Relaxed structures from a DFT study of these cases:
- (cyclopentadienyl)trimethoxohafnium adsorbed on a full inhibitor layer of bis(dimethylamino)dimethylsilane (bound by SiMe2(NMe2)2 + H* → SiC4H12N* + C2H7N; 2.1 per nm²) on amorphous SiO2 with 4.1 OH per nm²
- the reaction O-H* + HfCp(OMe)3 → O-Hf(C5H5)(OMe)2* + MeOH (HfCp(OMe)3 = (cyclopentadienyl)trimethoxohafnium) at a full inhibitor layer of bis(dimethylamino)dimethylsilane (bound by SiMe2(NMe2)2 + H* → SiC4H12N* + C2H7N; 2.1 per nm²) on amorphous SiO2 with 4.1 OH per nm²
- the reaction O-[C4H12NSi]* + HfCp(OMe)3 → O-Hf(C5H5)(OMe)2* + [C4H12NSi]OMe (HfCp(OMe)3 = (cyclopentadienyl)trimethoxohafnium) at a full inhibitor layer of bis(dimethylamino)dimethylsilane (bound by SiMe2(NMe2)2 + H* → SiC4H12N* + C2H7N; 2.1 per nm²) on amorphous SiO2 with 4.1 OH per nm²
- (cyclopentadienyl)trimethoxohafnium adsorbed on a full inhibitor layer of bis(dimethylamino)dimethylsilane (bound by SiMe2(NMe2)2 + H* → SiC4H12N* + C2H7N; 2.1 per nm²), less one molecule per cell, on amorphous SiO2 with 4.1 OH per nm²
- the reaction O-H* + HfCp(OMe)3 → O-Hf(C5H5)(OMe)2* + MeOH (HfCp(OMe)3 = (cyclopentadienyl)trimethoxohafnium) at a full inhibitor layer of bis(dimethylamino)dimethylsilane (bound by SiMe2(NMe2)2 + H* → SiC4H12N* + C2H7N; 2.1 per nm²), less one molecule per cell, on amorphous SiO2 with 4.1 OH per nm²
- the reaction O-[C4H12NSi]* + HfCp(OMe)3 → O-Hf(C5H5)(OMe)2* + [C4H12NSi]OMe (HfCp(OMe)3 = (cyclopentadienyl)trimethoxohafnium) at a full inhibitor layer of bis(dimethylamino)dimethylsilane (bound by SiMe2(NMe2)2 + H* → SiC4H12N* + C2H7N; 2.1 per nm²), less one molecule per cell, on amorphous SiO2 with 4.1 OH per nm²

They can include metastable forms and reference structures, such as a clean host or a free molecule. Learned potentials proposed many of the starting structures, and made any amorphous part.

A slab (C20H59HfN3O63Si32), relaxed in r2SCAN+rVV10 with the first 34 atoms held:
178
Lattice="12.0481 0 0 -0.1842 12.0409 0 0 0 30" pbc="T T F"
H 6.495 8.504 6
H 1.397 2.37 6.221
H 5.891 4.253 6.189
H 11.44 11.547 6.236
O 0.269 11.591 6.618
O 0.771 2.226 6.933
O 8.161 3.645 7.092
H 10.633 4.226 7.212
Si 6.606 3.958 7.436
Si 6.571 8.685 7.449
Si 0.771 0.764 7.654
O 7.192 10.182 7.744
H 2.94 4.14 7.884
Si 9.444 3.98 8.027
O 5.941 2.668 8.148
O 7.549 7.546 8.092
O 5.076 8.57 8.086
O 2.237 0.405 8.21
O 6.488 5.182 8.481
O 9.145 0.083 8.704
O 11.695 0.874 8.784
O 9.067 5.368 8.81
O 3.884 10.753 8.875
O 9.703 2.679 8.951
Si 7.654 6.183 8.968
Si 7.948 10.878 9.001
Si 3.326 0.06 9.346
Si 10.2 1.178 9.301
Si 4.285 9.267 9.312
O 8.806 9.659 9.647
O 2.968 8.441 9.835
O 6.863 11.426 10.101
O 5.329 9.28 10.562
O 2.308 11.819 10.685
Si 3.017 4.308 9.333
O 3.01 5.901 9.493
O 4.473 1.165 9.663
Si 5.366 2.515 9.664
O 4.384 3.746 9.991
O 1.798 3.616 10.148
O 7.317 6.46 10.521
Si 2.841 7.033 10.602
O 6.559 2.637 10.776
O 10.348 1.082 10.899
Si 9.192 9.489 11.221
O 1.407 6.794 11.335
O 10.663 10.053 11.497
O 11.753 3.256 11.57
O 4.121 7.054 11.613
Si 1.324 3.323 11.67
O 9.027 7.969 11.725
Si 7.098 11.483 11.715
O 9.079 3.159 11.845
Si 10.497 2.315 11.934
Si 4.972 8.418 11.928
O 7.972 0.858 12.022
Si 7.612 2.419 11.988
Si 7.676 7.101 11.955
Si 2.004 0.307 12.124
O 8.151 10.344 12.095
O 2.008 1.939 12.189
O 0.301 11.881 12.318
O 6.413 7.975 12.507
O 1.724 4.571 12.658
O 5.857 11.362 12.746
Si 1.182 6.108 12.801
Si 11.441 10.641 12.784
O 4.004 9.284 12.887
O 7.974 5.971 13.05
O 0.347 9.407 13.223
O 2.724 11.625 13.254
O 10.767 1.793 13.422
O 11.736 6.063 13.449
O 7.084 2.779 13.474
H 9.325 3.878 13.592
H 4.917 5.128 13.832
O 1.936 7.185 13.778
O 10.44 11.238 13.927
Si 3.363 10.312 13.968
Si 1.145 8.523 14.318
Si 5.946 11.349 14.402
Si 10.301 0.697 14.524
O 9.309 4.238 14.49
Si 8.554 5.678 14.533
O 8.744 1.022 14.795
H 2.761 1.698 14.78
Si 7.386 1.911 14.847
H 1.053 2.174 14.841
O 7.17 10.422 14.832
H 4.915 3.763 14.946
C 4.725 4.834 14.869
H 5.898 8.044 14.865
O 2.281 9.516 14.896
O 6.196 0.822 14.969
Si 11.294 6.535 14.969
O 9.691 6.766 14.961
O 4.525 10.8 14.955
H 3.663 5.007 15.063
O -0.003 7.957 15.311
C 1.947 2.008 15.443
O 7.382 5.637 15.628
H 4.317 7.802 15.618
C 5.394 7.67 15.757
H 7.413 10.351 15.789
O 11.11 0.926 15.882
H 2.24 2.972 15.883
Si 5.755 5.874 16.01
H 7.553 3.75 16.103
O 11.768 5.49 16.096
O 7.276 2.826 16.16
N 1.705 0.987 16.447
H 9.523 9.138 16.404
H 8.095 8.1 16.49
H -0.081 10.177 16.539
H 3.72 0.415 16.635
H 5.693 8.313 16.585
H 9.871 3.944 16.818
C 8.681 8.841 17.035
Si 0.154 0.563 17.055
C 2.878 0.731 17.262
H 4.776 3.491 17.26
O 7.882 9.98 17.333
H 3.414 9.599 17.412
C -0.122 10.789 17.44
H 5.893 0.969 17.561
H 2.438 5.068 17.597
N 5.496 5.43 17.644
H 1.513 3.563 17.749
Si 0.015 5.558 17.728
H 3.195 1.623 17.827
C 9.599 4.193 17.842
H 8.668 4.779 17.826
H 1.173 7.74 17.782
H 8.546 0.883 17.853
H 10.98 10.569 17.945
H 9.061 8.38 17.953
H 2.501 11.97 17.979
C 5.171 4.085 18.084
C 1.571 4.601 18.075
H 11.508 7.96 18.117
H 0.683 10.456 18.099
C 0.314 7.307 18.302
H 11.614 2.566 18.428
H 9.381 3.255 18.369
H 6.264 7.243 18.398
H 3.688 8.133 18.379
C 3.769 9.227 18.378
C 6.417 0.737 18.477
H 6.05 3.559 18.48
N 10.667 4.92 18.495
C 7.823 0.705 18.636
C 11.724 1.494 18.597
O 5.094 9.606 18.596
C 6.013 6.237 18.734
H 4.411 4.118 18.875
Hf 6.801 10.395 18.943
H 10.782 1.119 19.003
H 1.76 4.594 19.154
H 6.916 5.792 19.179
H 3.121 9.62 19.17
H 0.442 1.359 19.367
H 0.537 7.331 19.372
H 5.267 6.334 19.533
C 5.829 0.435 19.731
H 4.77 0.367 19.931
C 10.425 5.121 19.905
C 8.104 0.365 19.979
H 9.518 5.72 20.08
O 7.619 9.222 20.22
H 9.084 0.237 20.414
H 10.291 4.162 20.424
H 11.261 5.64 20.379
C 6.868 0.202 20.658
H 9.333 8.483 21.067
C 8.349 8.868 21.354
H 6.563 11.973 21.697
H 7.825 8.087 21.915
H 8.497 9.731 22.015

A slab (C20H59HfN3O63Si32), relaxed in r2SCAN+rVV10 with the first 34 atoms held:
178
Lattice="12.0481 0 0 -0.1842 12.0409 0 0 0 30" pbc="T T F"
H 6.495 8.504 6
H 1.397 2.37 6.221
H 5.891 4.253 6.189
H 11.44 11.547 6.236
O 0.269 11.591 6.618
O 0.771 2.226 6.933
O 8.161 3.645 7.092
H 10.633 4.226 7.212
Si 6.606 3.958 7.436
Si 6.571 8.685 7.449
Si 0.771 0.764 7.654
O 7.192 10.182 7.744
H 2.94 4.14 7.884
Si 9.444 3.98 8.027
O 5.941 2.668 8.148
O 7.549 7.546 8.092
O 5.076 8.57 8.086
O 2.237 0.405 8.21
O 6.488 5.182 8.481
O 9.145 0.083 8.704
O 11.695 0.874 8.784
O 9.067 5.368 8.81
O 3.884 10.753 8.875
O 9.703 2.679 8.951
Si 7.654 6.183 8.968
Si 7.948 10.878 9.001
Si 3.326 0.06 9.346
Si 10.2 1.178 9.301
Si 4.285 9.267 9.312
O 8.806 9.659 9.647
O 2.968 8.441 9.835
O 6.863 11.426 10.101
O 5.329 9.28 10.562
O 2.308 11.819 10.685
Si 3.009 4.298 9.334
O 3.016 5.895 9.468
O 4.471 1.163 9.659
Si 5.362 2.515 9.664
O 4.377 3.744 9.989
O 1.799 3.616 10.174
O 7.304 6.464 10.515
Si 2.855 7.025 10.578
O 6.533 2.63 10.79
O 10.347 1.086 10.903
Si 9.184 9.47 11.218
O 1.414 6.809 11.288
O 10.674 9.994 11.465
O 11.725 3.257 11.567
O 4.136 7.037 11.586
Si 1.288 3.321 11.686
O 9.001 7.961 11.75
Si 7.096 11.499 11.705
O 9.05 3.161 11.765
Si 10.453 2.338 11.939
Si 4.98 8.399 11.918
O 7.958 0.867 12.034
Si 7.609 2.441 11.989
Si 7.667 7.061 11.963
Si 1.996 0.297 12.131
O 8.152 10.351 12.105
O 1.97 1.934 12.227
O 0.298 11.844 12.318
O 6.41 7.945 12.524
O 1.64 4.593 12.669
Si 1.127 6.145 12.741
O 5.844 11.361 12.721
Si 11.428 10.605 12.754
O 4.008 9.262 12.872
O 7.959 5.889 13.017
O 11.636 6.232 13.265
O 0.316 9.39 13.264
O 2.717 11.604 13.261
O 10.752 1.785 13.424
O 7.09 2.793 13.484
H 4.967 5.525 13.551
O 1.889 7.162 13.773
O 10.34 11.194 13.818
Si 3.365 10.282 13.955
Si 1.127 8.507 14.349
H 4.9 3.975 14.378
H 7.926 10.321 14.378
Si 5.933 11.352 14.376
Si 10.27 0.646 14.465
O 9.352 4.186 14.492
C 4.722 5.045 14.501
Si 8.552 5.604 14.496
H 3.654 5.198 14.671
O 8.713 0.953 14.752
Si 7.39 1.899 14.836
Si 11.225 6.575 14.826
O 6.186 0.817 14.938
O 9.622 6.784 14.888
O 2.309 9.463 14.883
O 7.112 10.377 14.889
O 4.541 10.761 14.939
H 10.178 4.163 14.993
H 5.911 8.094 15.081
O -0.021 7.909 15.338
H 1.863 3.422 15.472
O 7.357 5.518 15.569
O 11.641 5.32 15.737
O 11.098 0.724 15.839
Si 5.72 5.784 15.877
H 1.756 0.558 16.014
C 5.55 7.62 15.995
H 0.469 2.53 16.084
H 7.486 3.747 16.088
H 4.507 7.915 16.141
O 7.36 2.789 16.17
C 1.259 3.23 16.364
H 10.101 9.568 16.388
H 4.196 3.441 16.532
H 2.438 6.265 16.538
H 2.639 11.313 16.594
H 8.835 10.756 16.722
H 6.143 8.036 16.814
C 1.74 11.888 16.823
Si 0.536 4.798 17.016
N 0.602 10.991 16.957
H 1.891 2.741 17.105
C 9.802 10.377 17.059
Si 11.087 11.714 17.122
H 10.245 3.27 17.263
N 5.33 5.01 17.353
C 1.823 6.072 17.421
H 4.618 10.109 17.352
C 4.661 3.73 17.473
H 1.769 9.338 17.502
H 8.159 0.637 17.558
H 2.134 0.413 17.746
H 1.384 7.019 17.738
H 6.404 0.658 17.761
H 5.36 2.934 17.76
H 9.469 4.762 17.837
H 0.055 9.207 17.927
C 0.901 9.895 17.868
C 10.213 3.988 18.087
H 8.853 7.348 18.059
H 9.63 9.957 18.051
H 3.874 3.782 18.237
H 2.501 5.727 18.205
C 7.357 0.622 18.302
N 11.53 4.548 18.345
C 4.46 9.999 18.415
H 6.442 6.386 18.491
H 11.787 1.578 18.632
C 5.993 5.396 18.582
C 11.148 0.691 18.673
H 4.514 7.791 18.699
H 10.125 1.018 18.866
H 7.444 1.536 18.902
H 6.784 4.682 18.86
H 1.149 10.237 18.887
H 9.85 3.447 18.966
H 4.467 0.066 19.116
C 8.646 7.628 19.1
C 4.402 8.776 19.127
O 7.268 11.528 19.106
O 7.539 8.471 19.172
C 4.272 11.051 19.346
H 5.277 5.431 19.415
H 11.463 0.088 19.53
H 10.924 6.213 19.528
H 9.542 8.114 19.505
C 11.581 5.332 19.563
H 8.476 6.709 19.673
H 0.547 5.678 19.757
Hf 6.492 9.942 19.874
H 11.267 4.721 20.417
C 4.209 9.074 20.496
C 4.123 10.484 20.628
H 4.145 8.358 21.301
H 3.997 11.027 21.553
O 7.004 10.037 21.728
C 6.74 10.087 23.093
H 5.675 9.925 23.301
H 7.024 11.062 23.504
H 7.311 9.315 23.621

A slab (C20H59HfN3O63Si32), relaxed in r2SCAN+rVV10 with the first 34 atoms held:
178
Lattice="12.0481 0 0 -0.1842 12.0409 0 0 0 30" pbc="T T F"
H 6.495 8.504 6
H 1.397 2.37 6.221
H 5.891 4.253 6.189
H 11.44 11.547 6.236
O 0.269 11.591 6.618
O 0.771 2.226 6.933
O 8.161 3.645 7.092
H 10.633 4.226 7.212
Si 6.606 3.958 7.436
Si 6.571 8.685 7.449
Si 0.771 0.764 7.654
O 7.192 10.182 7.744
H 2.94 4.14 7.884
Si 9.444 3.98 8.027
O 5.941 2.668 8.148
O 7.549 7.546 8.092
O 5.076 8.57 8.086
O 2.237 0.405 8.21
O 6.488 5.182 8.481
O 9.145 0.083 8.704
O 11.695 0.874 8.784
O 9.067 5.368 8.81
O 3.884 10.753 8.875
O 9.703 2.679 8.951
Si 7.654 6.183 8.968
Si 7.948 10.878 9.001
Si 3.326 0.06 9.346
Si 10.2 1.178 9.301
Si 4.285 9.267 9.312
O 8.806 9.659 9.647
O 2.968 8.441 9.835
O 6.863 11.426 10.101
O 5.329 9.28 10.562
O 2.308 11.819 10.685
Si 3.014 4.309 9.334
O 3.008 5.902 9.494
O 4.474 1.165 9.664
Si 5.365 2.517 9.665
O 4.38 3.745 9.992
O 1.793 3.62 10.15
O 7.318 6.459 10.522
Si 2.84 7.035 10.604
O 6.56 2.644 10.774
O 10.348 1.083 10.9
Si 9.196 9.487 11.217
O 1.407 6.797 11.338
O 10.674 10.043 11.47
O 11.753 3.254 11.581
O 4.121 7.056 11.613
Si 1.323 3.327 11.674
O 9.028 7.968 11.728
Si 7.104 11.485 11.715
O 9.082 3.163 11.847
Si 10.495 2.314 11.938
Si 4.974 8.418 11.928
O 7.97 0.864 12.017
Si 7.614 2.427 11.985
Si 7.678 7.097 11.959
Si 2.006 0.313 12.124
O 8.163 10.351 12.094
O 2.013 1.944 12.19
O 0.301 11.889 12.311
O 6.414 7.972 12.51
O 1.722 4.576 12.661
Si 1.18 6.112 12.804
Si 11.445 10.637 12.757
O 5.867 11.357 12.753
O 4.006 9.291 12.881
O 7.975 5.964 13.054
O 0.368 9.415 13.191
O 2.726 11.64 13.261
O 10.758 1.786 13.428
O 11.732 6.069 13.448
O 7.082 2.787 13.471
H 9.358 3.876 13.661
H 4.942 5.232 13.799
O 1.933 7.19 13.78
O 10.42 11.219 13.885
Si 3.369 10.321 13.961
Si 1.143 8.534 14.305
Si 5.948 11.353 14.409
Si 10.281 0.667 14.504
O 9.302 4.253 14.549
Si 8.549 5.699 14.547
H 2.389 2.213 14.693
O 8.729 1.012 14.777
Si 7.379 1.914 14.84
C 4.736 4.91 14.825
H 4.926 3.836 14.873
O 9.687 6.795 14.945
H 5.863 8.084 14.885
O 2.287 9.519 14.883
O 7.173 10.433 14.853
O 6.184 0.831 14.965
H 3.671 5.076 15.01
Si 11.288 6.561 14.963
O 4.526 10.802 14.956
H 0.705 2.636 15.069
O -0.021 7.995 15.289
C 1.685 2.43 15.504
O 7.379 5.677 15.644
C 5.415 7.718 15.81
H 4.335 7.885 15.755
H 7.418 10.367 15.81
O 11.075 0.839 15.875
H 2.032 3.347 15.998
Si 5.75 5.912 16.013
H 7.591 3.741 16.104
O 11.785 5.534 16.098
O 7.279 2.829 16.156
H 9.432 9.232 16.192
H 3.68 0.94 16.28
N 1.617 1.304 16.419
H 5.8 8.342 16.618
H 0.979 10.37 16.645
H 8.317 8.059 16.91
Si 0.178 0.592 17.019
C 2.895 1.016 17.042
H 4.788 3.485 17.147
C 8.851 8.997 17.089
H 9.813 3.989 17.191
H 11.376 10.297 17.274
C 0.281 10.827 17.345
H 3.563 9.617 17.416
O 7.942 10.058 17.358
H 5.833 0.951 17.487
H 2.862 0.06 17.572
N 5.443 5.424 17.627
H 1.571 7.482 17.62
Si 11.952 5.7 17.749
H 3.196 1.796 17.758
H 8.47 1.078 17.912
H 0.867 3.386 17.926
H 2.105 4.642 17.94
H 8.463 4.909 17.873
H 9.534 8.851 17.932
C 5.097 4.069 18.013
H 0.01 8.187 18.019
C 9.468 4.521 18.082
C 0.661 7.335 18.21
C 1.101 4.385 18.291
C 6.327 0.778 18.432
N 10.371 5.609 18.412
H 0.666 10.664 18.356
H 11.033 2.253 18.479
H 5.943 3.548 18.479
H 6.099 7.237 18.485
C 3.837 9.409 18.456
C 11.502 1.277 18.6
C 7.723 0.852 18.659
H 4.269 4.078 18.736
H 3.585 8.367 18.681
O 5.201 9.622 18.659
C 5.832 6.221 18.774
H 9.374 3.795 18.904
H 10.737 0.578 18.953
Hf 6.876 10.497 18.971
H 3.239 10.056 19.111
H 6.688 5.777 19.306
H 0.954 7.347 19.264
H 0.211 1.359 19.385
H 1.134 4.346 19.384
H 8.942 6.792 19.405
H 5.005 6.29 19.494
C 9.936 6.357 19.572
C 5.7 0.458 19.662
H 4.639 0.316 19.81
H 10.624 7.176 19.783
C 7.959 0.557 20.023
O 7.738 9.418 20.303
H 8.923 0.521 20.509
H 9.872 5.725 20.473
C 6.705 0.318 20.644
H 9.286 8.663 21.413
C 8.308 9.138 21.544
H 6.552 0.056 21.681
H 7.669 8.453 22.113
H 8.446 10.054 22.132

A slab (C12H45N3O60Si32), relaxed in r2SCAN+rVV10 with the first 34 atoms held:
152
Lattice="12.0481 0 0 -0.1842 12.0409 0 0 0 27.5" pbc="T T F"
H 6.495 8.504 6
H 1.397 2.37 6.221
H 5.891 4.253 6.189
H 11.44 11.547 6.235
O 0.269 11.591 6.618
O 0.771 2.226 6.933
O 8.161 3.645 7.092
H 10.633 4.226 7.212
Si 6.606 3.958 7.436
Si 6.571 8.685 7.449
Si 0.771 0.764 7.654
O 7.192 10.182 7.743
H 2.94 4.14 7.884
Si 9.444 3.98 8.027
O 5.941 2.668 8.148
O 7.549 7.546 8.092
O 5.076 8.57 8.086
O 2.237 0.405 8.21
O 6.488 5.182 8.481
O 9.145 0.083 8.704
O 11.695 0.874 8.784
O 9.067 5.368 8.81
O 3.884 10.753 8.875
O 9.703 2.679 8.951
Si 7.654 6.183 8.968
Si 7.948 10.878 9
Si 3.326 0.06 9.347
Si 10.2 1.178 9.301
Si 4.285 9.267 9.312
O 8.806 9.659 9.647
O 2.968 8.441 9.835
O 6.863 11.426 10.101
O 5.329 9.28 10.562
O 2.308 11.819 10.685
Si 3.014 4.3 9.333
O 2.991 5.894 9.483
O 4.473 1.167 9.663
Si 5.366 2.519 9.665
O 4.388 3.752 9.989
O 1.809 3.589 10.153
O 7.31 6.47 10.516
Si 2.836 7.028 10.594
O 6.563 2.643 10.771
O 10.35 1.082 10.901
Si 9.193 9.488 11.222
O 1.405 6.792 11.33
O 10.664 10.046 11.505
O 11.762 3.248 11.573
O 4.131 7.037 11.587
Si 1.333 3.309 11.679
O 9.01 7.975 11.739
Si 7.095 11.497 11.704
O 9.084 3.16 11.85
Si 10.502 2.314 11.939
Si 4.967 8.405 11.918
O 7.97 0.866 12.011
Si 7.611 2.431 11.99
Si 7.66 7.097 11.957
Si 2.023 0.295 12.143
O 8.157 10.359 12.11
O 2.013 1.928 12.216
O 0.321 11.858 12.342
O 6.407 7.98 12.516
O 1.737 4.569 12.648
O 5.853 11.36 12.725
Si 1.187 6.102 12.797
Si 11.44 10.633 12.797
O 3.989 9.26 12.867
O 7.933 5.952 13.04
O 0.318 9.39 13.261
O 2.768 11.614 13.254
O 10.773 1.793 13.428
O 11.743 6.046 13.446
O 7.071 2.783 13.472
H 9.344 3.914 13.59
H 4.889 5.512 13.801
O 1.947 7.181 13.763
O 10.402 11.24 13.911
Si 3.382 10.289 13.964
Si 1.155 8.505 14.332
H 7.977 10.353 14.36
Si 5.959 11.331 14.383
Si 10.283 0.706 14.527
O 9.316 4.273 14.487
Si 8.543 5.705 14.523
O 8.714 1.006 14.744
H 4.925 3.995 14.697
Si 7.361 1.904 14.843
H 2.351 2.751 14.822
C 4.724 5.064 14.785
O 6.185 0.8 14.936
Si 11.254 6.538 14.945
O 9.663 6.844 14.863
O 2.296 9.503 14.888
O 7.168 10.388 14.88
O 4.579 10.717 14.94
H 3.666 5.194 15.029
H 5.835 8.162 15.11
H 0.611 2.786 15.156
O 0.029 7.909 15.329
C 1.588 2.551 15.581
O 7.409 5.654 15.651
H 3.749 1.072 15.801
O 11.026 0.905 15.92
N 1.658 1.152 15.994
H 7.527 3.734 16.125
O 11.589 5.477 16.106
Si 5.789 5.897 16.057
C 5.545 7.73 16.07
H 11.844 10.216 16.147
O 7.249 2.809 16.158
H 4.495 7.977 16.249
H 1.764 3.245 16.419
C 2.973 0.845 16.538
Si 0.292 0.523 16.846
H 9.892 3.697 16.762
H 6.143 8.239 16.827
H 2.871 11.827 16.785
H 4.354 3.592 16.939
C 0.165 10.72 17.039
H 1.155 10.325 17.269
H 3.202 1.428 17.445
N 5.514 5.213 17.595
Si 11.625 5.741 17.749
H 1.79 6.784 17.72
H 11.034 8.168 17.701
C 9.766 3.725 17.843
C 4.828 3.962 17.846
H 9.592 7.154 17.809
H 11.545 10.441 17.859
H 1.929 5.053 18.042
H 8.827 4.25 18.081
H 9.657 2.692 18.188
H 5.517 3.184 18.199
C 10.625 7.263 18.151
C 1.347 5.949 18.269
C 0.091 1.294 18.518
H 0.051 2.384 18.461
N 10.921 4.347 18.467
H 4.048 4.097 18.608
H 6.675 6.679 18.557
C 6.128 5.763 18.787
H 11.231 0.941 19.014
H 0.939 1.011 19.149
H 6.838 5.054 19.236
H 10.6 7.41 19.235
H 1.456 6.166 19.333
H 5.373 6.002 19.547
C 10.843 4.312 19.917
H 10.826 3.276 20.271
H 9.939 4.81 20.3
H 11.713 4.798 20.365

A slab (C20H59HfN3O63Si32), relaxed in r2SCAN+rVV10 with the first 34 atoms held:
178
Lattice="12.0481 0 0 -0.1842 12.0409 0 0 0 30" pbc="T T F"
H 6.495 8.504 6
H 1.397 2.37 6.221
H 5.891 4.253 6.189
H 11.44 11.547 6.235
O 0.269 11.591 6.618
O 0.771 2.226 6.933
O 8.161 3.645 7.092
H 10.633 4.226 7.212
Si 6.606 3.958 7.436
Si 6.571 8.685 7.449
Si 0.771 0.764 7.654
O 7.192 10.182 7.744
H 2.94 4.14 7.884
Si 9.444 3.98 8.027
O 5.941 2.668 8.148
O 7.549 7.546 8.092
O 5.076 8.57 8.086
O 2.237 0.405 8.21
O 6.488 5.182 8.481
O 9.145 0.083 8.704
O 11.695 0.874 8.784
O 9.067 5.368 8.81
O 3.884 10.753 8.875
O 9.703 2.679 8.951
Si 7.654 6.183 8.968
Si 7.948 10.878 9.001
Si 3.326 0.06 9.346
Si 10.2 1.178 9.301
Si 4.285 9.267 9.312
O 8.806 9.659 9.647
O 2.968 8.441 9.835
O 6.863 11.426 10.101
O 5.329 9.28 10.562
O 2.308 11.819 10.685
Si 3.008 4.314 9.327
O 3.015 5.904 9.497
O 4.476 1.164 9.668
Si 5.358 2.523 9.657
O 4.365 3.742 9.99
O 1.777 3.62 10.121
O 7.323 6.468 10.52
Si 2.843 7.037 10.606
O 6.564 2.691 10.741
O 10.349 1.081 10.903
Si 9.237 9.489 11.198
O 1.399 6.796 11.323
O 10.727 10.028 11.417
O 11.76 3.26 11.578
O 4.123 7.065 11.62
Si 1.33 3.332 11.651
O 9.045 7.978 11.721
Si 7.124 11.47 11.744
O 9.095 3.17 11.812
Si 10.503 2.321 11.93
Si 7.613 2.462 11.948
Si 7.689 7.115 11.948
Si 4.977 8.429 11.932
O 7.915 0.892 11.984
Si 2.005 0.325 12.115
O 8.253 10.39 12.089
O 2.02 1.954 12.171
O 0.303 11.897 12.299
O 6.432 8 12.494
O 1.758 4.58 12.624
Si 11.451 10.64 12.723
Si 1.201 6.106 12.792
O 4.007 9.314 12.868
O 6.031 11.229 12.921
O 7.989 5.987 13.043
O 0.329 9.405 13.208
O 2.727 11.657 13.239
O 10.755 1.805 13.431
O 7.103 2.875 13.423
O 11.777 6.017 13.487
H 9.349 3.893 13.574
H 5.041 4.966 13.674
O 1.964 7.198 13.741
O 10.392 11.239 13.811
Si 3.364 10.344 13.944
Si 1.161 8.524 14.282
Si 10.219 0.667 14.45
H 2.007 2.75 14.486
O 9.371 4.267 14.465
Si 8.576 5.687 14.521
Si 5.936 11.401 14.589
O 8.651 0.987 14.658
C 4.782 4.716 14.707
Si 7.343 1.963 14.774
H 4.925 3.643 14.83
H 3.716 4.926 14.836
H 5.936 7.984 14.781
O 6.08 0.966 14.858
O 9.712 6.781 14.945
O 2.272 9.538 14.852
Si 11.314 6.525 14.989
O 4.466 10.85 14.963
H 0.356 2.943 15.103
H 8.995 9.507 15.236
H 4.275 7.651 15.291
O 0.048 7.937 15.294
C 1.386 2.713 15.384
H 3.531 1.253 15.536
O 7.393 5.609 15.604
C 5.326 7.567 15.582
O 6.962 10.698 15.576
O 10.885 0.731 15.914
Si 5.728 5.796 15.887
N 1.487 1.392 15.988
H 7.571 3.797 16.042
H 10.625 9.476 15.971
O 7.357 2.855 16.106
H 1.738 3.509 16.052
O 11.738 5.535 16.183
C 9.559 9.437 16.165
C 2.857 1.092 16.382
H 5.469 8.198 16.456
H 0.742 10.424 16.646
H 2.96 0.05 16.687
H 9.305 8.515 16.674
H 9.562 11.338 16.715
Si 0.184 0.753 16.899
H 9.722 4.213 16.897
H 4.826 3.373 17.07
O 9.196 10.507 17.056
H 3.205 1.731 17.209
H 3.145 9.754 17.17
N 5.36 5.359 17.499
C 0.4 11.071 17.454
H 8.683 1.251 17.609
H 6.018 1.403 17.632
Hf 6.945 10.524 17.643
H 2.4 5.371 17.729
O 5.111 9.947 17.69
Si -0.044 5.734 17.815
C 5.074 4.003 17.923
C 9.51 4.401 17.949
H 1.057 7.961 17.891
H 11.35 8.139 17.92
H 11.571 10.613 17.916
H 8.597 5.011 18.021
C 3.81 9.627 18.03
H 1.586 3.852 18.142
H 11.515 2.786 18.153
H 1.187 11.091 18.211
C 8.033 0.739 18.304
C 6.618 0.83 18.32
C 1.568 4.931 18.29
H 5.944 7.216 18.324
C 0.131 7.53 18.279
C 11.743 1.746 18.391
H 9.291 3.434 18.419
H 5.931 3.552 18.438
H 3.739 8.583 18.364
O 7.584 8.828 18.365
H 4.222 3.993 18.615
N 10.642 5.035 18.588
C 5.669 6.21 18.634
H 8.923 7.312 18.72
H 3.443 10.265 18.849
H 10.867 1.32 18.888
H 0.515 1.746 19.115
H 6.508 5.803 19.219
C 8.58 8.259 19.157
H 4.804 6.272 19.309
H 9.454 8.918 19.253
C 6.146 0.027 19.382
H 1.763 5.121 19.35
H 0.157 7.62 19.369
C 8.24 11.915 19.352
H 9.248 11.604 19.58
H 4.926 11.903 19.635
C 10.544 5.044 20.032
C 7.074 11.471 20.014
H 8.2 8.045 20.164
H 10.506 4.021 20.434
H 9.639 5.567 20.371
H 11.403 5.546 20.482
H 7.039 10.772 20.837
